Relaxed structures from a DFT study of an N vacancy near the interface of Si3N4 on the polar faces of Al0.25Ga0.75N

They can include metastable forms and reference structures, such as a clean host or a free molecule. Learned potentials proposed many of the starting structures, and made any amorphous part.

A periodic cell (Al20Ga55H21N145Si50, charge +3), relaxed in r2SCAN:
291
Lattice="11.4786 0 0 -0.4415 11.4701 0 -0.3003 -0.2072 23.7841" pbc="T T T"
H 7.275 10.311 0.017
N 10.195 1.202 0.471
N 0.038 6.635 0.537
N 9.172 4.41 0.679
N 6.988 1.982 0.803
N 3.831 2.718 0.835
N 0.744 3.526 0.839
N 6.086 5.029 0.766
N 2.124 8.902 0.838
N 10.56 9.684 0.818
N 4.301 11.081 0.775
N 8.3 7.371 0.919
N 5.24 8.045 0.909
N 1.636 0.426 0.977
N 3.09 5.804 0.984
N 7.465 10.421 1.002
Ga 8.745 2.503 1.252
Ga 10.13 7.863 1.339
Al 9.245 10.967 1.318
Ga 6.538 0.269 1.433
Al 0.384 1.694 1.365
Ga 5.684 3.197 1.409
Ga 10.944 4.877 1.408
Ga 1.769 7.065 1.389
Al 0.831 10.175 1.42
Ga 3.378 0.898 1.452
Ga 2.565 4.076 1.47
Ga 7.836 5.575 1.453
Al 4.779 6.278 1.458
Ga 3.901 9.331 1.502
Ga 6.986 8.633 1.55
N 9.225 10.936 3.234
N 0.356 1.753 3.275
N 8.79 2.514 3.254
N 10.961 4.846 3.317
N 10.101 7.843 3.296
N 0.858 10.081 3.324
N 6.526 0.206 3.375
N 3.485 0.955 3.389
N 5.66 3.32 3.36
N 2.573 4.061 3.409
N 7.822 5.547 3.373
N 4.816 6.327 3.374
N 1.733 7.112 3.374
N 3.893 9.321 3.425
N 6.945 8.612 3.456
Ga 1.68 0.444 3.939
Ga 6.997 2.011 3.94
Al 3.037 5.831 3.943
Ga 10.541 9.649 3.938
Ga 10.092 1.236 3.95
Ga 3.902 2.754 3.995
Ga 0.797 3.519 3.976
Ga 9.197 4.287 3.961
Al 6.087 5.056 3.981
Ga -0.041 6.609 4.001
Ga 8.33 7.343 3.985
Al 5.214 8.081 4.021
Al 2.135 8.86 4.006
Ga 7.455 10.431 3.979
Ga 4.344 11.142 4.041
N 1.689 0.456 5.906
N 10.095 1.222 5.903
N 6.986 1.956 5.908
N 3.891 2.75 5.935
N 0.771 3.542 5.929
N 9.25 4.299 5.913
N 6.104 5.043 5.868
N 2.992 5.845 5.863
N 8.335 7.358 5.923
N 5.19 8.128 5.902
N 2.157 8.851 5.91
N 10.534 9.648 5.891
N 7.422 10.452 5.933
N -0.034 6.558 5.952
N 4.365 11.129 5.991
Al 6.546 0.211 6.535
Ga 8.76 2.495 6.517
Ga 5.668 3.257 6.536
Ga 2.566 4.049 6.528
Al 10.98 4.803 6.532
Ga 7.872 5.558 6.506
Ga 4.771 6.319 6.522
Al 1.713 7.095 6.507
Ga 10.111 7.872 6.539
Ga 6.977 8.64 6.513
Al 3.889 9.364 6.528
Ga 3.45 0.961 6.568
Ga 0.381 1.735 6.566
Ga 0.823 10.142 6.565
Ga 9.212 10.911 6.554
N 6.534 0.212 8.441
N 10.992 4.794 8.438
N 1.714 7.092 8.405
N 3.917 9.327 8.421
N 3.417 0.998 8.535
N 0.415 1.696 8.541
N 8.757 2.495 8.463
N 5.628 3.28 8.499
N 2.609 4.002 8.492
N 7.827 5.557 8.453
N 4.822 6.312 8.484
N 10.104 7.907 8.492
N 6.948 8.619 8.467
N 9.218 10.904 8.518
N 0.832 10.186 8.553
Ga 9.197 4.303 9.023
Al 6.101 5.029 9.044
Ga -0.052 6.607 9.046
Ga 8.322 7.362 9.027
Al 5.217 8.087 9.024
Ga 10.088 1.23 9.116
Ga 6.979 1.994 9.089
Al 3.896 2.751 9.1
Ga 0.841 3.51 9.128
Ga 3.019 5.809 9.084
Ga 2.151 8.858 9.113
Ga 7.427 10.408 9.082
Ga 4.306 11.133 9.059
Al 1.714 0.452 9.178
Ga 10.55 9.672 9.218
N 6.124 5 10.948
N 5.204 8.082 10.917
N 3.899 2.761 11.012
N 9.193 4.306 10.956
N 2.964 5.835 11.044
N -0.038 6.646 10.999
N 8.354 7.381 10.966
N 7.43 10.41 11.049
N 4.258 11.048 11.007
N 1.687 0.451 11.12
N 10.07 1.288 11.067
N 7.037 1.977 11.069
N 0.82 3.489 11.142
N 2.175 8.805 11.091
N 10.541 9.716 11.317
Ga 10.967 4.845 11.504
Ga 7.857 5.603 11.542
Ga 4.782 6.272 11.546
Ga 6.968 8.605 11.537
Ga 6.462 0.163 11.578
Al 8.782 2.57 11.575
Ga 5.671 3.225 11.62
Al 3.925 9.27 11.592
Ga 3.485 0.965 11.706
Al 0.348 1.704 11.667
Al 1.678 7.071 11.652
Ga 10.084 7.871 11.725
Ga 2.604 4.05 11.764
Ga 9.117 11.032 11.771
Ga 0.946 10.118 11.873
H 0.22 1.528 13.25
H 3.808 1.154 13.305
N 6.084 -0.012 13.41
N 8.934 2.956 13.387
N 10.782 5.209 13.444
N 6.949 8.295 13.435
N 8.105 5.789 13.48
N 5.007 6.112 13.456
N 1.426 7.137 13.553
N 4.056 8.703 13.559
N 5.567 3.15 13.725
N 2.957 4.288 13.669
N 9.014 0.007 13.807
N 1.558 9.812 13.823
H 6.544 3.376 13.946
H -0.029 4.534 13.888
Si 9.151 4.558 13.939
H 4.275 9.644 13.934
Si 8.312 7.403 13.982
Si 5.463 7.629 14.046
Si -0.152 6.78 14.108
Si 4.577 4.654 14.218
H 0.434 2.665 14.279
Si 2.405 8.365 14.326
Si 5.566 1.333 14.403
H 9.312 10.99 14.363
Si 6.946 11.203 14.474
Si 8.821 1.728 14.565
N 0.53 3.418 14.981
N 7.233 1.397 15.121
Si 2.15 3.92 15.13
Si 0.893 10.606 15.111
N 1.513 0.812 15.367
N 10.667 10.64 15.529
N 9.197 4.338 15.605
N 8.515 7.929 15.639
N 3.337 2.762 15.714
N 4.64 0.476 15.759
N 10.082 1.843 15.767
N -0.388 6.821 15.837
N 5.708 7.659 15.754
N 6.58 10.195 15.776
N 4.715 4.841 15.947
Si 10.603 3.46 16.029
N 2.823 8.049 16.006
Si -0.118 0.807 16.128
Si 3.01 1.181 16.132
H 9.043 5.13 16.216
N 1.946 5.277 16.242
Si 7.046 8.621 16.273
Si 9.812 7.612 16.739
N 1.29 10.027 16.748
Si 4.538 3.355 16.839
Si 4.39 7.932 16.756
Si 5.267 10.886 16.77
H 6.42 2.073 16.92
Si 0.492 5.755 17.006
Si 3.445 5.408 17.054
Si -0.36 10.208 17.156
N 4.245 9.586 17.373
N 11.072 4.222 17.462
Si 2.51 9.172 17.459
N 5.677 2.352 17.57
H 6.809 6.044 17.675
N 2.578 1.365 17.779
N 10.301 8.925 17.789
N -0.143 0.324 17.856
N 9.394 6.451 17.915
N 6.845 0.127 18.024
N 3.483 4.012 18.045
N 4.059 6.71 17.952
N 7.104 8.772 17.987
H 1.972 0.648 18.156
N 0.6 6.756 18.428
H 8.741 2.145 18.515
Si 7.926 5.993 18.63
Si 7.374 10.371 18.727
Si 2.667 2.736 18.796
Si 10.061 3.887 18.91
Si 5.903 1.276 19.012
N 9.647 2.212 18.973
N 8.362 4.439 19.19
Si 10.563 6.519 19.215
N 2.106 8.851 19.184
Si 10.363 0.692 19.279
N 8.978 10.681 19.351
Si 10.103 9.31 19.492
Si 6.507 8.136 19.559
Si 4.279 6.285 19.677
N 4.978 -0.067 19.808
N 1.304 3.032 19.833
Si 1.604 7.273 19.789
N 10.941 4.988 19.922
N 3.829 2.298 19.956
N 5.425 4.91 20.005
N 2.562 5.866 20.12
N 7.508 6.871 20.085
N 4.9 7.929 20.114
N 6.405 2.487 20.213
N 9.888 7.776 20.161
N 6.643 9.76 20.161
Si 7.118 4.054 20.293
N 2.14 0.323 20.353
N -0.032 9.888 20.448
Si 1.716 10.068 20.433
Si 1.136 4.66 20.477
Si 3.773 0.742 20.648
Si 4.894 3.378 20.608
Si 4.782 9.737 20.657
Si 1.122 1.594 20.913
N 10.984 0.934 20.996
H -0.397 10.695 20.976
Si 8.691 7.373 21.332
N 0.684 7.368 21.394
H 0.16 8.243 21.37
N 3.134 9.878 21.525
Si 7.259 10.101 21.768
N 8.361 0.29 22.005
N 7.345 4.327 22.029
N 0.776 4.832 22.186
N 9.546 6.028 22.208
N 8.205 8.751 22.169
H 7.555 0.835 22.333
N 4.072 0.944 22.325
N 4.502 3.651 22.261
N 5.529 10.15 22.253
Si 9.801 1.259 22.378
N 1.661 2.288 22.403
N 10.107 3.039 22.372
H 5.463 6.142 22.387
Si -0.168 6.243 22.508
Si 8.954 4.404 22.693
Si 5.762 4.755 22.799
Si 4.05 10.829 22.812
Si 3.423 2.413 22.901
Si 0.363 3.351 22.901
H 1.901 8.672 23.601
H 10.205 9.45 23.577
H 7.938 7.319 23.693
H 4.974 7.899 23.672

A periodic cell (Al20Ga55H21N145Si50, charge +2, net moment 1 μB), relaxed in r2SCAN:
291
Lattice="11.4786 0 0 -0.4415 11.4701 0 -0.3003 -0.2072 23.7841" pbc="T T T"
H 7.291 10.316 0.02
N 10.204 1.192 0.479
N 0.05 6.626 0.543
N 9.184 4.402 0.683
N 7 1.976 0.785
N 3.844 2.708 0.839
N 0.758 3.515 0.845
N 6.1 5.022 0.771
N 2.134 8.893 0.846
N 10.571 9.676 0.826
N 4.316 11.073 0.776
N 1.645 0.412 0.949
N 3.11 5.799 0.95
N 8.314 7.366 0.922
N 5.253 8.037 0.915
N 7.479 10.417 1.007
Ga 8.749 2.493 1.249
Ga 10.149 7.854 1.337
Al 9.259 10.962 1.32
Ga 6.548 0.273 1.426
Ga 3.369 0.887 1.441
Al 0.414 1.672 1.361
Ga 5.699 3.183 1.403
Ga 10.96 4.866 1.406
Ga 7.846 5.568 1.45
Ga 1.801 7.045 1.379
Al 0.849 10.183 1.417
Ga 2.589 4.092 1.461
Al 4.772 6.265 1.454
Ga 6.996 8.627 1.546
Ga 3.911 9.325 1.499
N 9.237 10.934 3.24
N 0.366 1.751 3.279
N 8.8 2.512 3.259
N 10.974 4.843 3.319
N 10.111 7.839 3.3
N 0.868 10.073 3.331
N 6.538 0.203 3.376
N 3.5 0.951 3.389
N 5.672 3.318 3.362
N 2.584 4.052 3.411
N 7.835 5.544 3.375
N 4.833 6.325 3.379
N 1.743 7.109 3.379
N 3.905 9.318 3.427
N 6.958 8.61 3.458
Ga 1.693 0.442 3.919
Ga 10.106 1.238 3.945
Ga 7.007 2.011 3.931
Al 3.05 5.826 3.924
Ga 10.555 9.646 3.932
Ga 3.912 2.75 3.987
Ga 0.813 3.514 3.967
Ga 9.211 4.283 3.954
Al 6.097 5.053 3.975
Ga -0.024 6.606 3.994
Ga 8.341 7.339 3.979
Al 5.225 8.076 4.014
Al 2.145 8.854 3.998
Ga 7.465 10.432 3.97
Ga 4.354 11.141 4.033
N 1.701 0.458 5.901
N 10.106 1.225 5.906
N 6.999 1.958 5.908
N 3.905 2.749 5.935
N 0.783 3.542 5.929
N 9.263 4.299 5.912
N 6.117 5.041 5.866
N 3.005 5.844 5.858
N 8.345 7.358 5.926
N 5.2 8.13 5.9
N 2.17 8.852 5.908
N 10.544 9.649 5.894
N 7.433 10.455 5.931
N -0.023 6.558 5.955
N 4.379 11.13 5.991
Al 6.556 0.215 6.527
Ga 8.771 2.498 6.513
Ga 5.679 3.256 6.528
Ga 2.578 4.048 6.516
Al 10.993 4.801 6.523
Ga 7.883 5.553 6.495
Ga 4.782 6.318 6.508
Al 1.728 7.095 6.493
Ga 10.122 7.871 6.529
Ga 6.984 8.644 6.498
Al 3.901 9.368 6.518
Ga 0.838 10.146 6.547
Ga 9.22 10.915 6.542
Ga 3.462 0.963 6.556
Ga 0.394 1.737 6.557
N 6.547 0.22 8.44
N 11.005 4.796 8.433
N 7.838 5.553 8.447
N 1.73 7.099 8.397
N 3.926 9.334 8.416
N 3.428 1.001 8.53
N 0.427 1.701 8.541
N 8.771 2.505 8.466
N 5.642 3.282 8.497
N 2.62 4.005 8.488
N 4.835 6.315 8.477
N 10.112 7.909 8.496
N 6.951 8.628 8.457
N 0.846 10.192 8.544
N 9.224 10.914 8.513
Ga 9.216 4.311 9.027
Al 6.111 5.031 9.038
Ga -0.031 6.603 9.024
Ga 8.314 7.361 8.992
Al 5.223 8.091 9.013
Ga 10.099 1.239 9.11
Ga 6.993 2.002 9.089
Al 3.909 2.754 9.09
Ga 0.853 3.515 9.126
Ga 3.033 5.811 9.073
Ga 2.162 8.864 9.104
Ga 7.434 10.415 9.075
Ga 4.319 11.141 9.052
Al 1.728 0.458 9.169
Ga 10.563 9.69 9.18
N 6.132 5.005 10.944
N 8.332 7.382 10.935
N 5.205 8.091 10.907
N 3.914 2.764 11
N 9.221 4.325 10.965
N 2.971 5.842 11.031
N -0.017 6.661 10.986
N 7.437 10.418 11.046
N 4.272 11.06 11.003
N 1.699 0.455 11.112
N 10.082 1.297 11.066
N 7.059 1.989 11.075
N 0.83 3.495 11.143
N 2.185 8.819 11.088
N 10.551 9.732 11.308
Ga 10.997 4.864 11.548
Ga 7.865 5.603 11.538
Ga 4.788 6.28 11.541
Ga 6.962 8.617 11.53
Ga 6.473 0.177 11.584
Al 8.805 2.589 11.582
Ga 5.681 3.23 11.621
Al 1.699 7.086 11.642
Ga 10.073 7.885 11.553
Al 3.936 9.285 11.587
Ga 3.497 0.975 11.7
Al 0.362 1.707 11.654
Ga 2.619 4.054 11.755
Ga 9.12 11.043 11.767
Ga 0.961 10.128 11.876
H 0.239 1.496 13.237
H 3.809 1.156 13.3
N 6.086 -0.008 13.415
N 8.987 2.987 13.394
N 5.005 6.126 13.449
N 6.916 8.314 13.427
N 10.808 5.282 13.453
N 8.12 5.806 13.472
N 2.961 4.281 13.64
N 1.502 7.162 13.552
N 4.069 8.738 13.559
N 5.574 3.158 13.713
N 9.021 0.021 13.803
N 1.564 9.838 13.828
H 6.547 3.384 13.949
Si 9.22 4.61 13.93
H 4.318 9.679 13.918
Si 8.257 7.419 13.974
Si 5.448 7.638 14.048
H 0.212 4.124 14.144
Si 4.569 4.662 14.193
H 0.485 2.52 14.297
Si 0.135 6.527 14.257
Si 2.442 8.411 14.341
Si 5.553 1.333 14.415
H 9.316 11.001 14.358
Si 6.95 11.213 14.48
Si 8.827 1.744 14.553
N 0.531 3.402 14.857
N 7.242 1.413 15.11
Si 2.232 3.868 15.101
Si 0.893 10.622 15.12
N 1.489 0.832 15.394
N 9.226 4.36 15.6
N 8.54 7.919 15.626
N 10.671 10.618 15.551
N 3.365 2.707 15.702
N 4.645 0.444 15.768
N 10.095 1.831 15.771
N 5.721 7.658 15.752
N 6.601 10.195 15.777
N 4.691 4.823 15.925
N -0.332 6.776 15.879
N 2.832 8.042 16.008
Si 10.574 3.438 16.052
Si -0.135 0.772 16.175
Si 3.013 1.152 16.163
H 9.089 5.141 16.232
N 1.932 5.229 16.199
Si 7.063 8.62 16.275
Si 9.836 7.588 16.739
Si 4.534 3.336 16.84
Si 4.401 7.923 16.762
N 1.321 10.037 16.751
Si 5.278 10.868 16.785
H 6.425 2.074 16.922
Si 3.44 5.394 17.036
Si 0.519 5.699 17.059
Si -0.33 10.181 17.177
N 4.269 9.566 17.391
N -0.371 4.157 17.47
Si 2.534 9.163 17.47
N 5.69 2.359 17.575
H 6.836 6.022 17.658
N 2.588 1.348 17.799
N 10.334 8.89 17.791
N -0.142 0.295 17.879
N 9.418 6.413 17.9
N 4.056 6.689 17.942
N 6.864 0.121 18.027
N 3.464 4.002 18.029
N 7.126 8.758 17.985
H 2.064 0.604 18.235
N 0.627 6.718 18.446
H 8.706 2.12 18.62
Si 7.942 5.972 18.629
Si 7.384 10.356 18.732
Si 2.672 2.728 18.805
Si 10.067 3.852 18.939
Si 5.915 1.273 19.015
N 9.653 2.179 18.984
N 8.371 4.413 19.186
Si 10.575 6.492 19.221
N 2.11 8.835 19.187
Si 10.37 0.661 19.309
N 8.99 10.648 19.358
Si 10.119 9.276 19.506
Si 6.517 8.112 19.562
Si 4.288 6.261 19.678
N 4.983 -0.072 19.801
N 1.302 3.015 19.832
Si 1.621 7.255 19.816
N 10.942 4.961 19.924
N 3.833 2.294 19.964
N 5.434 4.888 20
N 2.579 5.847 20.133
N 7.514 6.844 20.075
N 4.907 7.91 20.106
N 6.418 2.47 20.225
N 9.905 7.746 20.156
N 6.647 9.74 20.159
Si 7.121 4.042 20.297
N 2.149 0.31 20.363
N -0.019 9.873 20.449
Si 1.729 10.055 20.443
Si 1.138 4.64 20.487
Si 4.909 3.36 20.617
Si 3.784 0.733 20.651
Si 4.791 9.727 20.655
Si 1.134 1.581 20.925
N 10.997 0.913 21.011
H -0.382 10.68 20.976
Si 8.703 7.35 21.321
N 0.712 7.355 21.412
H 0.173 8.221 21.373
N 3.149 9.867 21.524
Si 7.269 10.08 21.768
N 8.376 0.268 22.01
N 7.357 4.32 22.031
N 0.779 4.819 22.189
N 9.558 6.015 22.211
N 8.215 8.729 22.157
H 7.57 0.811 22.343
N 4.083 0.935 22.327
N 4.518 3.64 22.267
N 5.54 10.137 22.251
Si 9.811 1.243 22.394
N 1.678 2.288 22.401
N 10.116 3.024 22.377
H 5.477 6.131 22.388
Si -0.154 6.233 22.515
Si 8.966 4.392 22.695
Si 5.772 4.745 22.805
Si 4.063 10.82 22.813
Si 3.435 2.405 22.905
Si 0.377 3.339 22.908
H 1.91 8.667 23.609
H 10.223 9.447 23.586
H 7.956 7.314 23.695
H 4.982 7.888 23.678

A periodic cell (Al20Ga55H21N145Si50, net moment 1 μB), relaxed in r2SCAN:
291
Lattice="11.4786 0 0 -0.4415 11.4701 0 -0.3003 -0.2072 23.7841" pbc="T T T"
H 7.262 10.321 0.011
N 10.196 1.199 0.472
N 0.04 6.628 0.544
N 9.175 4.407 0.679
N 6.988 1.98 0.781
N 3.832 2.713 0.833
N 0.75 3.519 0.838
N 6.09 5.027 0.769
N 2.119 8.897 0.839
N 10.557 9.679 0.817
N 4.307 11.073 0.771
N 1.632 0.415 0.942
N 3.097 5.804 0.944
N 8.3 7.37 0.915
N 5.238 8.04 0.907
N 7.464 10.422 0.996
Ga 8.739 2.497 1.24
Ga 10.135 7.856 1.331
Al 9.244 10.967 1.308
Ga 6.535 0.277 1.422
Ga 3.357 0.89 1.431
Al 0.401 1.677 1.355
Ga 5.686 3.188 1.396
Ga 10.951 4.87 1.401
Ga 7.835 5.571 1.445
Al 4.758 6.268 1.449
Ga 1.787 7.048 1.377
Al 0.833 10.187 1.411
Ga 2.577 4.095 1.457
Ga 6.982 8.633 1.537
Ga 3.895 9.329 1.493
N 9.217 10.938 3.227
N 0.348 1.755 3.272
N 8.782 2.516 3.252
N 10.956 4.846 3.312
N 10.092 7.843 3.29
N 0.849 10.076 3.322
N 6.518 0.206 3.368
N 3.48 0.954 3.379
N 5.652 3.321 3.353
N 2.565 4.057 3.406
N 7.816 5.547 3.368
N 4.812 6.329 3.371
N 1.724 7.113 3.372
N 6.937 8.614 3.446
N 3.883 9.32 3.419
Ga 1.673 0.444 3.921
Ga 10.087 1.24 3.942
Ga 6.987 2.014 3.928
Al 3.028 5.831 3.928
Ga 10.535 9.65 3.929
Ga 3.892 2.753 3.985
Ga 0.793 3.519 3.97
Ga 9.193 4.287 3.954
Al 6.076 5.057 3.971
Ga -0.045 6.61 3.994
Ga 8.321 7.344 3.975
Al 5.204 8.079 4.011
Al 2.122 8.856 4
Ga 7.446 10.435 3.968
Ga 4.333 11.144 4.03
N 1.675 0.459 5.896
N 10.081 1.224 5.896
N 6.971 1.96 5.898
N 3.877 2.751 5.927
N 0.754 3.549 5.926
N 9.238 4.302 5.905
N 6.087 5.044 5.855
N 2.975 5.849 5.855
N -0.051 6.562 5.944
N 8.318 7.362 5.91
N 5.172 8.132 5.889
N 2.141 8.853 5.905
N 10.518 9.652 5.88
N 7.409 10.459 5.921
N 4.352 11.132 5.981
Al 6.53 0.215 6.528
Ga 8.745 2.498 6.509
Ga 5.651 3.26 6.532
Ga 2.552 4.053 6.522
Al 10.966 4.812 6.535
Ga 7.854 5.559 6.494
Ga 4.754 6.321 6.514
Al 1.694 7.098 6.508
Ga 10.095 7.877 6.537
Ga 6.958 8.646 6.502
Al 3.873 9.369 6.52
Ga 3.434 0.965 6.563
Ga 0.367 1.74 6.56
Ga 0.805 10.146 6.563
Ga 9.198 10.913 6.554
N 6.514 0.221 8.43
N 8.737 2.499 8.449
N 10.97 4.811 8.437
N 7.799 5.554 8.426
N 1.684 7.1 8.404
N 6.918 8.631 8.442
N 3.895 9.335 8.408
N 3.396 1.003 8.526
N 0.394 1.705 8.531
N 5.606 3.285 8.49
N 2.59 4.009 8.481
N 4.799 6.317 8.471
N 10.075 7.919 8.474
N 0.807 10.191 8.542
N 9.199 10.909 8.511
Ga 9.171 4.312 9.018
Al 6.08 5.036 9.047
Ga 8.29 7.364 9.015
Al 5.194 8.093 9.018
Ga 10.066 1.236 9.113
Ga 6.959 2.002 9.088
Al 3.873 2.759 9.103
Ga 0.821 3.523 9.13
Ga 2.993 5.817 9.088
Ga -0.09 6.634 9.082
Ga 2.13 8.868 9.113
Ga 7.406 10.413 9.079
Ga 4.287 11.139 9.06
Al 1.69 0.455 9.174
Ga 10.525 9.669 9.245
N 9.161 4.312 10.937
N 6.093 5.004 10.943
N 8.292 7.381 10.907
N 5.169 8.09 10.9
N 3.872 2.771 11.005
N 2.928 5.849 11.033
N -0.098 6.698 11.026
N 7.406 10.422 11.037
N 4.24 11.06 11.001
N 1.659 0.459 11.101
N 10.044 1.303 11.058
N 7.015 1.988 11.06
N 0.794 3.506 11.126
N 2.159 8.826 11.078
N 10.517 9.729 11.297
Ga 10.932 4.885 11.484
Ga 6.941 8.604 11.53
Ga 6.442 0.175 11.58
Al 8.759 2.587 11.58
Ga 5.642 3.233 11.626
Ga 7.833 5.623 11.559
Ga 4.75 6.28 11.556
Al 3.91 9.28 11.599
Ga 3.451 0.974 11.712
Al 0.327 1.718 11.653
Al 1.637 7.1 11.654
Ga 2.578 4.068 11.787
Ga 9.102 11.036 11.765
Ga 9.964 7.906 11.877
Ga 0.919 10.122 11.877
H 0.205 1.527 13.233
H 3.713 1.131 13.291
N 6.08 0.016 13.413
N 8.908 2.963 13.391
N 10.812 5.105 13.419
N 6.948 8.314 13.418
N 8.117 5.815 13.474
N 5 6.115 13.455
N 1.51 7.186 13.521
N 4.093 8.73 13.554
N 5.562 3.146 13.717
H -0.143 4.262 13.707
N 2.94 4.285 13.673
N 9.012 0.011 13.795
Si 8.437 7.496 13.85
N 1.594 9.843 13.811
H 6.54 3.388 13.924
Si 9.142 4.584 13.936
H 4.336 9.667 13.922
Si 5.499 7.622 14.037
Si 4.551 4.66 14.217
Si 2.451 8.392 14.31
H 9.311 10.991 14.349
Si 5.587 1.347 14.441
H 0.49 2.547 14.382
Si 0.454 6.193 14.404
Si 6.947 11.194 14.468
Si 8.82 1.733 14.566
N 7.242 1.391 15.138
N 0.565 3.297 15.081
Si 2.153 3.924 15.143
Si 0.918 10.602 15.111
N 1.539 0.798 15.379
N 10.69 10.642 15.525
N 9.221 4.339 15.604
N 8.582 7.93 15.592
N 3.378 2.747 15.709
N 5.744 7.65 15.748
N 4.662 0.459 15.77
N 10.067 1.821 15.778
N 6.608 10.181 15.77
N 4.736 4.833 15.948
N -0.294 6.739 15.895
Si 10.607 3.438 16.048
N 2.855 8.043 16
Si -0.096 0.812 16.125
Si 3.031 1.185 16.145
H 9.072 5.131 16.215
Si 7.106 8.596 16.241
N 1.986 5.223 16.359
Si 9.87 7.579 16.696
Si 4.425 7.927 16.749
N 1.314 10.015 16.749
Si 4.566 3.33 16.832
Si 5.29 10.862 16.771
H 6.448 2.042 16.907
Si 3.507 5.384 17.094
Si 0.519 5.699 17.097
Si -0.338 10.202 17.149
Si 2.541 9.155 17.45
N 4.279 9.57 17.39
N 11.064 4.18 17.5
N 5.731 2.355 17.569
H 6.829 6.035 17.663
N 2.61 1.357 17.795
N 10.34 8.903 17.776
N -0.13 0.32 17.853
N 9.415 6.446 17.904
N 6.882 0.116 18.021
N 4.113 6.705 17.963
N 7.138 8.759 17.971
N 3.559 3.988 18.078
H 2.045 0.624 18.196
H 8.755 2.118 18.492
N 0.617 6.731 18.489
Si 7.947 5.993 18.619
Si 7.405 10.353 18.714
Si 2.695 2.733 18.801
Si 10.058 3.867 18.934
Si 5.948 1.276 19.003
N 9.635 2.188 18.999
N 8.363 4.433 19.189
Si 10.561 6.505 19.226
N 2.13 8.84 19.188
Si 10.378 0.676 19.276
N 9.006 10.657 19.349
Si 6.526 8.126 19.545
Si 10.136 9.284 19.478
Si 4.301 6.288 19.691
N 5.001 -0.055 19.805
N 1.309 3.033 19.82
Si 1.621 7.269 19.823
N 10.923 4.972 19.946
N 3.811 2.305 20.006
N 5.442 4.91 20.035
N 2.589 5.866 20.14
N 7.516 6.859 20.076
N 4.922 7.933 20.125
N 6.662 9.753 20.15
N 6.412 2.486 20.223
N 9.91 7.767 20.167
Si 7.116 4.06 20.292
N 2.158 0.318 20.364
N -0.007 9.882 20.436
Si 1.737 10.063 20.425
Si 1.129 4.653 20.475
Si 4.907 3.371 20.615
Si 4.805 9.74 20.646
Si 3.792 0.739 20.654
Si 1.142 1.596 20.906
N 11.003 0.932 20.996
H -0.372 10.689 20.958
Si 8.701 7.369 21.315
N 0.718 7.375 21.439
H 0.176 8.238 21.39
N 3.159 9.88 21.519
Si 7.277 10.09 21.757
N 8.382 0.279 22
N 7.356 4.327 22.034
N 0.781 4.83 22.189
N 9.553 6.031 22.217
N 8.213 8.74 22.168
N 5.55 10.152 22.248
H 7.574 0.823 22.328
N 4.084 0.939 22.334
N 4.52 3.647 22.273
Si 9.816 1.255 22.369
N 1.676 2.296 22.395
N 10.114 3.035 22.376
H 5.479 6.146 22.4
Si -0.157 6.243 22.51
Si 8.963 4.405 22.69
Si 5.771 4.754 22.799
Si 4.065 10.824 22.805
Si 3.432 2.412 22.896
Si 0.376 3.348 22.899
H 1.891 8.667 23.601
H 10.205 9.447 23.577
H 7.944 7.32 23.687
H 4.965 7.889 23.67
